Relaxed surfaces of AgCu2O4 (P21)

Miller indices refer to the conventional cell with roughly a = 3.5 Å, b = 8.8 Å, c = 5.3 Å, beta = 104.5°. A slab's termination, or an adsorbate's site, needn't be the most stable one. Unless it was free, the lattice is the bulk crystal's, which may come from another functional.

A (11-1) slab (12 Ag, 24 Cu and 48 O atoms), relaxed in r2SCAN with the first 56 atoms held:
84
Lattice="5.5166 0 0 2.5292 18.5404 0 0 0 24.1081" pbc="T T F"
O 5.55 4.317 6.201
O 6.815 13.587 6.2
Cu 1 3.054 6.94
Cu 2.265 12.324 6.94
O 5.294 7.014 7.094
O 6.559 16.285 7.094
O 1.888 1.383 7.28
Ag 4.222 5.249 7.313
O 3.153 10.653 7.28
Ag 5.487 14.519 7.312
O 2.896 3.67 7.74
O 4.161 12.941 7.74
Cu 3.553 1.886 7.815
Cu 4.817 11.156 7.814
O 4.163 0.195 7.928
Cu 1.396 6.708 7.869
O 5.428 9.465 7.928
Cu 2.661 15.978 7.869
Cu 4.279 8.105 8.196
Cu 5.544 17.375 8.196
O 5.203 2.509 8.272
O 6.468 11.779 8.272
O 3.157 6.63 8.374
O 4.422 15.9 8.374
Ag 0.849 1.035 8.976
O 0.921 5.224 8.96
Ag 2.113 10.305 8.976
O 2.186 14.494 8.96
Cu 2.058 3.869 9.539
Cu 3.323 13.139 9.539
O 3.439 8.922 9.638
O 4.703 18.192 9.638
O 3.123 2.438 10.246
O 6.586 7.891 10.153
O 4.388 11.708 10.246
O 7.85 17.161 10.153
Ag 5.474 6.217 10.458
Ag 6.739 15.487 10.458
O 5.402 1.253 10.76
Cu 4.807 3.007 10.755
Cu 2.78 7.672 10.835
O 6.666 10.523 10.76
Cu 6.072 12.277 10.755
Cu 4.045 16.942 10.835
O 4.149 4.735 10.853
O 5.414 14.005 10.853
O 1.002 3.617 11.131
O 2.267 12.887 11.131
Cu 5.529 9.117 11.2
Cu 6.794 18.387 11.2
O 4.464 7.569 11.591
O 5.729 16.839 11.591
Ag 2.113 2.146 11.986
O 2.186 6.334 11.97
Ag 3.378 11.416 11.986
O 3.451 15.605 11.97
Cu 3.326 4.99 12.535
Cu 4.591 14.261 12.535
O 3.483 0.803 12.585
O 4.747 10.073 12.585
O 4.393 3.601 13.131
O 5.657 12.871 13.131
O 2.374 8.944 13.368
O 3.638 18.214 13.368
Ag 1.225 7.268 13.504
Ag 2.49 16.538 13.504
Cu 6.062 4.132 13.65
O 5.42 5.804 13.643
Cu 7.326 13.402 13.65
O 6.685 15.075 13.643
O 1.117 2.307 13.829
O 2.381 11.577 13.829
Cu 4.133 8.862 13.888
Cu 5.398 18.132 13.888
O 2.251 4.686 14.053
O 3.515 13.957 14.053
Cu 5.557 0.845 14.329
Cu 6.821 10.115 14.329
O 5.754 8.59 14.691
O 7.019 17.86 14.691
Ag 3.3 3.056 14.878
Ag 4.565 12.327 14.878
O 4.586 1.72 15.513
O 5.85 10.991 15.513

A (11-1) slab (12 Ag, 24 Cu and 48 O atoms), relaxed in r2SCAN with the first 56 atoms held:
84
Lattice="5.5166 0 0 2.5292 18.5404 0 0 0 24.1081" pbc="T T F"
O 4.564 1.698 6.093
O 5.829 10.969 6.093
Ag 3.28 3.031 6.731
Ag 4.544 12.301 6.731
O 5.731 8.555 6.899
O 6.996 17.825 6.899
Cu 5.53 0.818 7.277
Cu 6.794 10.089 7.277
O 2.233 4.664 7.552
O 3.498 13.935 7.552
Cu 4.099 8.815 7.685
Cu 5.363 18.085 7.685
O 1.096 2.284 7.785
O 2.361 11.555 7.785
Cu 6.046 4.107 7.958
O 5.399 5.778 7.972
Cu 7.31 13.378 7.958
O 6.663 15.048 7.972
Ag 1.201 7.245 8.103
Ag 2.466 16.515 8.103
O 2.348 8.914 8.228
O 3.612 18.184 8.228
O 4.378 3.576 8.478
O 5.643 12.846 8.478
O 3.439 0.762 8.96
O 4.703 10.033 8.96
Cu 3.323 4.979 9.059
Cu 4.588 14.249 9.059
Ag 2.113 2.146 9.622
O 2.186 6.334 9.638
Ag 3.378 11.416 9.622
O 3.451 15.605 9.638
O 4.464 7.569 10.017
O 5.729 16.839 10.017
Cu 5.529 9.117 10.408
Cu 6.794 18.387 10.408
O 1.002 3.617 10.477
O 2.267 12.887 10.477
O 5.402 1.253 10.848
O 4.149 4.735 10.755
Cu 2.78 7.672 10.773
O 6.666 10.523 10.848
O 5.414 14.005 10.755
Cu 4.045 16.942 10.773
Cu 4.807 3.007 10.853
Cu 6.072 12.277 10.853
Ag 5.474 6.217 11.15
Ag 6.739 15.487 11.15
O 3.123 2.438 11.362
O 4.388 11.708 11.362
O 6.586 7.891 11.455
O 7.85 17.161 11.455
O 3.439 8.922 11.97
O 4.703 18.192 11.97
Cu 2.058 3.869 12.069
Cu 3.323 13.139 12.069
Ag 0.82 1.008 12.633
O 0.927 5.218 12.609
Ag 2.084 10.279 12.633
O 2.192 14.488 12.609
O 3.149 6.619 13.228
O 4.414 15.889 13.228
O 5.183 2.491 13.336
O 6.448 11.761 13.336
Cu 4.27 8.093 13.411
Cu 5.534 17.363 13.411
O 4.149 0.184 13.686
Cu 1.389 6.689 13.733
O 5.414 9.454 13.686
Cu 2.653 15.959 13.733
Cu 3.531 1.873 13.792
Cu 4.796 11.143 13.791
O 2.882 3.661 13.868
O 4.147 12.931 13.868
O 1.866 1.366 14.325
Ag 4.214 5.236 14.291
O 3.131 10.636 14.325
Ag 5.478 14.507 14.291
O 5.287 6.997 14.506
O 6.552 16.268 14.506
Cu 0.981 3.032 14.666
Cu 2.246 12.303 14.666
O 5.549 4.313 15.397
O 6.813 13.583 15.397

A (11-1) slab with F added as an adsorbate (12 Ag, 24 Cu, 1 F and 48 O atoms, net moment 1 μB), relaxed in r2SCAN with the first 56 atoms held:
85
Lattice="5.5166 0 0 2.5292 18.5404 0 0 0 24.1081" pbc="T T F"
O 5.55 4.317 6.201
O 6.815 13.587 6.2
Cu 1 3.054 6.94
Cu 2.265 12.324 6.94
O 5.294 7.014 7.094
O 6.559 16.285 7.094
O 1.888 1.383 7.28
Ag 4.222 5.249 7.313
O 3.153 10.653 7.28
Ag 5.487 14.519 7.312
O 2.896 3.67 7.74
O 4.161 12.941 7.74
Cu 3.553 1.886 7.815
Cu 4.817 11.156 7.814
O 4.163 0.195 7.928
Cu 1.396 6.708 7.869
O 5.428 9.465 7.928
Cu 2.661 15.978 7.869
Cu 4.279 8.105 8.196
Cu 5.544 17.375 8.196
O 5.203 2.509 8.272
O 6.468 11.779 8.272
O 3.157 6.63 8.374
O 4.422 15.9 8.374
Ag 0.849 1.035 8.976
O 0.921 5.224 8.96
Ag 2.113 10.305 8.976
O 2.186 14.494 8.96
Cu 2.058 3.869 9.539
Cu 3.323 13.139 9.539
O 3.439 8.922 9.638
O 4.703 18.192 9.638
O 3.123 2.438 10.246
O 6.586 7.891 10.153
O 4.388 11.708 10.246
O 7.85 17.161 10.153
Ag 5.474 6.217 10.458
Ag 6.739 15.487 10.458
O 5.402 1.253 10.76
Cu 4.807 3.007 10.755
Cu 2.78 7.672 10.835
O 6.666 10.523 10.76
Cu 6.072 12.277 10.755
Cu 4.045 16.942 10.835
O 4.149 4.735 10.853
O 5.414 14.005 10.853
O 1.002 3.617 11.131
O 2.267 12.887 11.131
Cu 5.529 9.117 11.2
Cu 6.794 18.387 11.2
O 4.464 7.569 11.591
O 5.729 16.839 11.591
Ag 2.113 2.146 11.986
O 2.186 6.334 11.97
Ag 3.378 11.416 11.986
O 3.451 15.605 11.97
Cu 3.327 4.994 12.534
Cu 4.606 14.278 12.543
O 3.442 0.769 12.636
O 4.75 10.077 12.584
O 4.395 3.608 13.13
O 5.671 12.887 13.137
O 3.588 18.317 13.155
O 2.381 8.949 13.369
Ag 1.229 7.277 13.504
Ag 2.499 16.577 13.476
Cu 6.065 4.152 13.648
O 5.418 5.82 13.642
Cu 1.834 13.41 13.643
O 6.728 15.082 13.61
O 1.125 2.34 13.813
O 2.393 11.581 13.833
Cu 5.296 18.119 13.849
Cu 4.14 8.868 13.892
O 2.253 4.705 14.055
O 3.531 13.953 14.051
Cu 5.537 0.893 14.231
Cu 6.83 10.122 14.329
O 6.981 17.943 14.575
O 5.762 8.599 14.691
Ag 3.313 3.077 14.888
Ag 4.581 12.34 14.877
F 4.645 16.933 14.983
O 4.631 1.753 15.478
O 5.857 10.998 15.509

A (11-1) slab with F added as an adsorbate (12 Ag, 24 Cu, 1 F and 48 O atoms, net moment 0.9 μB), relaxed in r2SCAN with the first 56 atoms held:
85
Lattice="5.5166 0 0 2.5292 18.5404 0 0 0 24.1081" pbc="T T F"
O 4.564 1.698 6.093
O 5.829 10.969 6.093
Ag 3.28 3.031 6.731
Ag 4.544 12.301 6.731
O 5.731 8.555 6.899
O 6.996 17.825 6.899
Cu 5.53 0.818 7.277
Cu 6.794 10.089 7.277
O 2.233 4.664 7.552
O 3.498 13.935 7.552
Cu 4.099 8.815 7.685
Cu 5.363 18.085 7.685
O 1.096 2.284 7.785
O 2.361 11.555 7.785
Cu 6.046 4.107 7.958
O 5.399 5.778 7.972
Cu 7.31 13.378 7.958
O 6.663 15.048 7.972
Ag 1.201 7.245 8.103
Ag 2.466 16.515 8.103
O 2.348 8.914 8.228
O 3.612 18.184 8.228
O 4.378 3.576 8.478
O 5.643 12.846 8.478
O 3.439 0.762 8.96
O 4.703 10.033 8.96
Cu 3.323 4.979 9.059
Cu 4.588 14.249 9.059
Ag 2.113 2.146 9.622
O 2.186 6.334 9.638
Ag 3.378 11.416 9.622
O 3.451 15.605 9.638
O 4.464 7.569 10.017
O 5.729 16.839 10.017
Cu 5.529 9.117 10.408
Cu 6.794 18.387 10.408
O 1.002 3.617 10.477
O 2.267 12.887 10.477
O 5.402 1.253 10.848
O 4.149 4.735 10.755
Cu 2.78 7.672 10.773
O 6.666 10.523 10.848
O 5.414 14.005 10.755
Cu 4.045 16.942 10.773
Cu 4.807 3.007 10.853
Cu 6.072 12.277 10.853
Ag 5.474 6.217 11.15
Ag 6.739 15.487 11.15
O 3.123 2.438 11.362
O 4.388 11.708 11.362
O 6.586 7.891 11.455
O 7.85 17.161 11.455
O 3.439 8.922 11.97
O 4.703 18.192 11.97
Cu 2.058 3.869 12.069
Cu 3.323 13.139 12.069
Ag 0.821 1.004 12.631
O 0.947 5.254 12.648
O 2.185 14.483 12.61
Ag 2.055 10.239 12.662
O 3.228 6.468 13.013
O 4.402 15.891 13.221
O 5.182 2.482 13.334
O 6.425 11.732 13.345
Cu 4.256 8.038 13.386
Cu 5.529 17.358 13.411
O 4.152 0.169 13.687
Cu 1.524 6.662 13.686
O 5.34 9.439 13.683
Cu 2.642 15.961 13.73
Cu 3.53 1.853 13.792
Cu 4.76 11.138 13.794
O 2.88 3.631 13.861
O 4.133 12.938 13.866
Ag 4.248 5.17 14.215
O 1.868 1.34 14.33
O 3.105 10.671 14.337
Ag 5.458 14.508 14.289
O 5.348 6.89 14.389
O 6.54 16.261 14.506
F 2.177 8.004 14.648
Cu 0.969 2.992 14.693
Cu 2.217 12.311 14.667
O 5.49 4.241 15.416
O 6.777 13.579 15.403

A (11-1) slab (16 Ag, 32 Cu and 64 O atoms), relaxed in r2SCAN with the first 48 atoms held:
112
Lattice="5.5166 0 0 2.5292 18.5404 0 0 0 27.1181" pbc="T T F"
O 6.586 7.891 11.403
O 7.85 17.161 11.403
O 3.123 2.438 11.496
O 4.388 11.708 11.496
Ag 5.474 6.217 11.708
Ag 6.739 15.487 11.708
O 5.402 1.253 12.01
Cu 4.807 3.007 12.005
O 6.666 10.523 12.01
Cu 6.072 12.277 12.005
O 4.149 4.735 12.103
Cu 2.78 7.672 12.085
O 5.414 14.005 12.103
Cu 4.045 16.942 12.085
O 1.002 3.617 12.381
Cu 5.529 9.117 12.45
O 2.267 12.887 12.381
Cu 6.794 18.387 12.45
O 4.464 7.569 12.841
O 5.729 16.839 12.841
Ag 2.113 2.146 13.236
O 2.186 6.334 13.22
Ag 3.378 11.416 13.236
O 3.451 15.605 13.22
Cu 3.323 4.979 13.799
Cu 4.588 14.249 13.799
O 3.439 0.762 13.898
O 4.703 10.033 13.898
O 2.334 9.002 14.413
O 3.598 18.272 14.413
O 4.388 3.548 14.506
O 5.652 12.819 14.506
Ag 1.222 7.327 14.718
Ag 2.487 16.597 14.718
O 1.15 2.363 15.02
Cu 6.072 4.117 15.015
O 2.414 11.633 15.02
Cu 7.337 13.387 15.015
O 5.414 5.846 15.113
Cu 4.045 8.782 15.095
O 6.678 15.116 15.113
Cu 5.309 18.052 15.095
O 2.267 4.727 15.391
O 3.531 13.997 15.391
Cu 5.529 0.957 15.46
Cu 6.794 10.227 15.46
O 5.729 8.68 15.851
O 6.993 17.95 15.851
O 5.562 4.345 7.462
O 6.826 13.615 7.462
Cu 0.998 3.072 8.204
Cu 2.262 12.342 8.204
O 5.299 7.03 8.364
O 6.563 16.3 8.364
O 1.875 1.399 8.537
O 3.139 10.67 8.537
Ag 4.227 5.268 8.569
Ag 5.492 14.538 8.569
O 2.9 3.691 8.985
O 4.165 12.961 8.985
Cu 3.542 1.902 9.065
Cu 1.399 6.724 9.142
Cu 4.806 11.172 9.065
Cu 2.664 15.994 9.142
O 4.155 0.213 9.176
O 5.42 9.483 9.176
O 5.192 2.52 9.522
Cu 4.276 8.125 9.454
O 6.456 11.79 9.522
Cu 5.541 17.395 9.454
O 3.162 6.646 9.639
O 4.427 15.916 9.639
Ag 0.823 1.036 10.226
O 0.945 5.237 10.25
Ag 2.088 10.306 10.226
O 2.209 14.507 10.25
Cu 2.096 3.907 10.797
Cu 3.361 13.177 10.797
O 3.435 8.954 10.889
O 4.699 18.224 10.889
Ag 3.358 3.221 16.246
O 3.478 7.408 16.221
Ag 4.623 12.491 16.246
O 4.742 16.679 16.221
Cu 4.602 6.07 16.797
Cu 5.866 15.34 16.797
O 4.742 1.896 16.851
O 6.007 11.166 16.851
O 5.664 4.675 17.386
O 6.928 13.945 17.386
O 2.374 0.753 17.619
O 3.639 10.023 17.619
Ag 2.499 8.34 17.748
Ag 3.763 17.61 17.748
Cu 1.814 5.207 17.908
O 1.175 6.879 17.881
Cu 3.078 14.477 17.908
O 2.439 16.149 17.881
Cu 4.134 0.662 18.137
O 2.374 3.382 18.098
Cu 5.399 9.933 18.137
O 3.638 12.652 18.098
O 3.52 5.76 18.311
O 4.784 15.03 18.311
Cu 1.3 1.915 18.586
Cu 2.564 11.185 18.586
O 0.239 0.384 18.937
O 1.504 9.654 18.937
Ag 4.565 4.126 19.127
Ag 5.829 13.397 19.126
O 5.834 2.781 19.768
O 7.099 12.051 19.768

A (100) slab (16 Ag, 32 Cu and 64 O atoms), relaxed in r2SCAN:
112
Lattice="8.6973 0 0 0 10.6532 0 0 0 27.5633" pbc="T T F"
O 6.518 2.649 7.084
O 6.518 7.976 7.084
O 6.591 4.992 7.219
O 6.591 10.319 7.219
Cu 5.198 3.753 7.783
Cu 5.198 9.079 7.783
Cu 7.709 3.734 7.957
Cu 7.708 9.061 7.957
Ag 5.696 1.179 8.15
Ag 5.696 6.506 8.15
O 8.458 2.264 8.647
O 8.458 7.591 8.647
O 4.126 2.391 8.831
O 0.369 4.761 8.773
O 4.536 5.083 8.85
O 4.126 7.717 8.831
O 0.369 10.088 8.773
O 4.535 10.41 8.85
Ag 1.281 3.101 9.511
Ag 1.281 8.428 9.511
Cu 3.035 0.454 9.558
Cu 3.035 5.781 9.558
Cu 8.639 0.422 10.309
O 1.613 1.286 10.3
Cu 8.639 5.749 10.309
O 1.614 6.613 10.3
O 2.784 4.077 10.446
O 2.784 9.404 10.447
Cu 4.395 3.165 10.506
O 7.085 4.779 10.528
Cu 4.395 8.491 10.506
O 7.085 10.106 10.528
O 5.994 2.261 10.633
O 5.994 7.588 10.634
Cu 7.466 3.12 11.359
Cu 7.466 8.447 11.359
Ag 5.582 0.433 11.482
Ag 5.582 5.759 11.483
O 8.221 1.425 11.822
O 8.221 6.751 11.822
O 4.712 4.012 12.115
O 4.712 9.339 12.115
O 0.329 3.854 12.155
O 0.329 9.181 12.155
O 3.894 1.124 12.378
O 3.894 6.451 12.378
Ag 1.209 2.12 12.765
Ag 1.21 7.446 12.765
Cu 3.106 4.761 12.855
Cu 3.106 10.087 12.855
O 1.63 0.296 13.583
O 1.63 5.622 13.583
O 2.735 3.096 13.689
Cu 8.674 4.795 13.709
O 2.736 8.423 13.689
Cu 8.674 10.121 13.709
Cu 4.326 2.167 13.854
O 7.084 3.865 13.875
Cu 4.326 7.493 13.854
O 7.084 9.192 13.875
O 5.978 1.339 13.98
O 5.978 6.666 13.98
Cu 7.455 2.201 14.708
Cu 7.454 7.527 14.708
Ag 5.558 4.842 14.798
Ag 5.558 10.168 14.798
O 8.243 0.51 15.185
O 8.243 5.837 15.185
O 0.363 2.949 15.448
O 4.678 3.107 15.409
O 0.363 8.276 15.448
O 4.678 8.434 15.409
O 3.872 0.21 15.741
O 3.873 5.537 15.741
Ag 1.233 1.202 16.081
Ag 1.233 6.529 16.081
Cu 3.117 3.841 16.204
Cu 3.117 9.168 16.204
O 1.645 4.7 16.93
O 1.645 10.027 16.93
O 2.736 2.182 17.035
O 2.736 7.509 17.035
O 7.133 2.884 17.117
Cu 0.047 3.797 17.057
O 7.133 8.211 17.117
Cu 0.047 9.123 17.057
O 5.962 0.349 17.263
Cu 4.29 1.213 17.254
O 5.962 5.675 17.264
Cu 4.291 6.539 17.254
Cu 7.384 1.18 18.005
Cu 7.384 6.507 18.005
Ag 5.63 3.86 18.052
Ag 5.63 9.187 18.052
O 0.187 1.878 18.714
O 8.474 4.571 18.732
O 0.187 7.205 18.713
O 8.475 9.897 18.732
O 4.718 2.2 18.79
O 4.718 7.526 18.79
O 4.109 4.697 18.917
O 4.109 10.024 18.916
Ag 1.347 0.456 19.413
Ag 1.347 5.782 19.413
Cu 3.36 3.227 19.606
Cu 3.36 8.553 19.606
Cu 0.849 3.208 19.781
Cu 0.849 8.535 19.781
O 2.242 1.969 20.344
O 2.242 7.296 20.344
O 2.169 4.312 20.48
O 2.169 9.639 20.48

A (10-1) slab (8 Ag, 16 Cu and 32 O atoms), relaxed in r2SCAN:
56
Lattice="5.5166 0 0 0 8.6973 0 0 0 27.5427" pbc="T T F"
O 1.729 1.525 7.452
Ag 2.948 3.06 7.599
O 4.003 4.87 7.796
Cu 0.107 4.444 8.491
O 5.15 2.533 8.75
Cu 0.758 1.09 8.858
O 1.848 4.235 8.961
O 1.827 8.23 9.042
Cu 3.003 5.652 9.146
O 4.163 7.016 9.247
Cu 3.503 8.62 9.721
O 5.218 0.412 10.253
O 2.838 1.523 10.398
Ag 4.212 2.994 10.552
Ag 0.806 7.43 10.583
O 5.317 4.714 10.83
O 2.181 5.963 10.794
Cu 1.526 4.309 11.398
O 0.931 2.657 12
Cu 2.048 1.177 12.086
O 3.214 3.948 12.062
Cu 4.26 5.535 12.234
O 5.392 7.004 12.339
O 3.118 8.305 12.264
Cu 4.8 8.651 12.945
O 0.998 0.401 13.5
O 4.148 1.543 13.627
Ag 5.478 3.07 13.752
Ag 2.11 7.418 13.79
O 3.441 5.892 13.914
O 1.074 4.749 14.042
Cu 2.788 4.303 14.596
O 2.196 2.656 15.202
Cu 3.328 1.186 15.308
O 4.47 3.956 15.277
Cu 0.023 5.526 15.455
O 1.141 7.006 15.542
O 4.374 8.297 15.479
Cu 0.545 8.658 16.143
O 2.271 0.366 16.712
O 5.407 1.614 16.747
Ag 1.264 3.082 16.958
Ag 3.376 7.343 16.989
O 4.749 5.872 17.144
O 2.37 4.76 17.288
Cu 4.084 4.272 17.82
O 3.425 2.668 18.294
Cu 4.585 1.304 18.396
O 0.244 3.882 18.499
O 0.223 8.583 18.582
Cu 1.313 5.439 18.682
O 2.437 6.882 18.791
Cu 1.964 0.095 19.051
O 3.584 0.521 19.745
Ag 4.638 7.407 19.942
O 0.342 5.874 20.089

A (110) slab (16 Ag, 32 Cu and 64 O atoms, net moment 0.2 μB), relaxed in r2SCAN with the first 46 atoms held:
112
Lattice="10.2993 0 0 -4.5549 9.6303 0 0 0 26.8157" pbc="T T F"
Ag 7.961 0.231 11.3
O 4.488 0.497 11.314
Ag 5.683 5.046 11.3
O 2.21 5.312 11.314
Ag 2.488 0.627 11.621
Ag 0.211 5.442 11.621
Cu 5.475 2.006 11.737
Cu 3.198 6.821 11.737
O 0.477 0.462 11.867
O 0.012 3.436 11.882
O -1.8 5.277 11.867
O -2.266 8.251 11.882
Cu 8.4 3.36 12.04
Cu 6.123 8.175 12.04
O 6.548 3.439 12.21
Cu 2.955 3.819 12.227
O 4.271 8.254 12.21
Cu 0.677 8.634 12.227
O 8.54 1.581 12.697
O 6.263 6.396 12.697
O 4.186 2.531 12.962
O 1.908 7.346 12.962
Cu -0.066 1.34 13.408
Cu -2.343 6.155 13.408
O 6.002 0.196 13.518
O 3.725 5.011 13.518
O 1.644 1.223 14.111
O -0.634 6.038 14.111
Ag 5.006 3.705 14.404
O 1.533 3.971 14.418
Ag 2.729 8.52 14.404
O -0.745 8.786 14.418
Ag -0.466 4.101 14.725
Ag -2.744 8.916 14.725
Cu 4.798 0.664 14.841
Cu 2.521 5.48 14.841
O -0.666 2.095 14.986
O 7.822 3.936 14.971
O -2.943 6.91 14.986
O 5.545 8.751 14.971
Cu 7.723 2.019 15.144
Cu 5.445 6.834 15.144
O 5.871 2.098 15.314
Cu 2.278 2.477 15.331
O 3.594 6.913 15.314
Cu 0 7.293 15.331
O 7.27 2.838 7.314
O 5.046 7.699 7.364
O 1.092 8.653 7.794
O 3.225 3.969 7.912
Cu -0.673 8.89 7.875
Ag 8.547 1.591 8.154
Ag 6.273 6.386 8.166
O 5.132 1.772 8.258
O 2.93 6.528 8.252
Ag 3.1 2.088 8.486
Ag 0.944 6.702 8.505
Cu 6.147 3.306 8.603
Cu 3.881 8.106 8.64
O 1.005 1.864 8.703
O -1.156 6.674 8.69
O 2.737 0.141 8.904
Cu -1.262 4.792 9.008
O 0.543 4.829 9.008
O 7.195 4.766 9.037
Cu -3.618 9.625 9.011
Cu 6.048 0.329 9.073
Cu 3.75 5.132 9.131
O 4.862 9.588 9.092
O -1.138 3.066 9.629
O -3.386 7.874 9.599
O 4.858 3.843 9.881
O 2.574 8.657 9.876
Cu 0.575 2.758 10.269
Cu -1.689 7.533 10.292
O 6.678 1.534 10.394
O 4.415 6.361 10.404
O 2.294 2.567 10.991
O 0.023 7.384 11.006
O 7.868 0.237 15.781
O 5.587 5.046 15.806
O 3.506 1.198 16.059
O 1.235 6.01 16.059
Cu 7.259 4.709 16.549
Cu 4.989 9.585 16.516
O 3.022 3.701 16.608
O 0.791 8.518 16.597
O -1.319 4.572 17.198
O -3.61 9.403 17.212
Ag 4.308 2.443 17.486
Ag 2.01 7.217 17.537
O 7.223 2.436 17.702
O -1.268 7.442 17.656
O 0.934 2.647 17.792
Ag -3.277 7.448 17.842
Ag -1.108 2.65 17.868
Cu -0.375 9.035 17.943
Cu 1.906 4.204 18.015
O 5.057 7.23 17.989
O 8.913 0.607 18.187
Cu 7.006 0.73 18.214
Cu 1.785 1.068 18.245
O 6.731 5.428 18.156
Cu -0.479 5.863 18.244
Cu 4.842 5.425 18.265
O 5.219 0.893 18.396
O 3.018 5.645 18.414
O 4.785 3.751 18.838
Cu 4.133 8.352 19.032
O 2.346 8.677 18.958
O 2.924 0.015 19.073
O 0.685 4.897 19.137

A (101) slab (12 Ag, 24 Cu and 48 O atoms, net moment 0.6 μB), relaxed in r2SCAN:
84
Lattice="7.078 0 0 0 8.6973 0 0 0 29.4063" pbc="T T F"
O 5.912 4.829 7.497
O 1.729 6.087 7.503
Ag 3.929 5.927 7.639
Cu 0.756 4.593 7.918
O 0.115 2.928 8.162
Cu 5.438 3.261 8.271
O 3.189 8.067 8.304
O 3.76 3.914 8.535
Cu 1.466 7.52 8.564
O 6.767 7.18 8.716
O 4.998 1.603 8.906
Cu 5.997 0.089 9.103
Ag 3.042 1.17 9.242
O 1.214 0.35 9.605
O 1.186 4.753 9.839
Ag 6.399 5.646 10.048
O 4.378 6 10.124
Cu 3.547 4.328 10.328
O 2.632 2.724 10.566
Cu 0.823 3.157 10.726
O 5.62 8.255 10.886
O 6.209 3.902 11.123
O 2.093 7.119 11.203
Cu 3.925 7.482 11.159
Cu 1.192 0.014 11.46
O 0.382 1.669 11.724
Ag 5.45 1.266 11.947
O 3.631 0.359 12.191
O 3.459 4.678 12.158
Ag 1.675 5.596 12.474
O 6.759 6.007 12.631
Cu 5.967 4.358 12.917
O 5.029 2.795 13.205
Cu 3.173 3.137 13.239
O 0.959 8.294 13.264
O 1.457 3.918 13.602
O 4.463 7.119 13.716
Cu 6.329 7.493 13.651
Cu 3.546 0.004 14.009
O 2.761 1.662 14.293
Ag 0.764 1.257 14.416
O 6.028 0.377 14.68
O 5.846 4.725 14.726
Ag 4.032 5.605 14.99
O 2.035 6.011 15.114
Cu 1.25 4.352 15.398
O 0.333 2.77 15.69
Cu 5.545 3.144 15.755
O 3.339 8.267 15.804
O 3.837 3.945 16.143
O 6.845 7.143 16.201
Cu 1.623 7.486 16.167
Cu 5.907 0.009 16.49
O 5.115 1.658 16.776
Ag 3.121 1.248 16.932
O 1.337 0.329 17.248
O 1.166 4.708 17.215
Ag 6.424 5.615 17.46
O 4.415 6.018 17.682
Cu 3.604 4.362 17.946
O 2.703 2.77 18.203
Cu 0.871 3.133 18.247
O 5.665 8.251 18.283
O 6.254 3.907 18.521
Cu 3.973 7.506 18.681
O 2.164 7.072 18.841
Cu 1.249 8.677 19.078
O 0.418 1.652 19.282
Ag 5.475 1.297 19.358
O 3.61 0.404 19.567
O 3.582 4.698 19.801
Ag 1.754 5.519 20.165
Cu 5.877 4.438 20.304
O 6.876 5.952 20.5
O 5.107 2.831 20.69
Cu 3.331 3.172 20.842
O 1.036 8.263 20.871
O 1.607 3.718 21.102
Cu 6.436 7.609 21.135
O 4.681 7.277 21.244
Cu 4.04 0.244 21.489
Ag 0.867 1.578 21.768
O 5.962 0.48 21.909
O 3.067 1.739 21.903
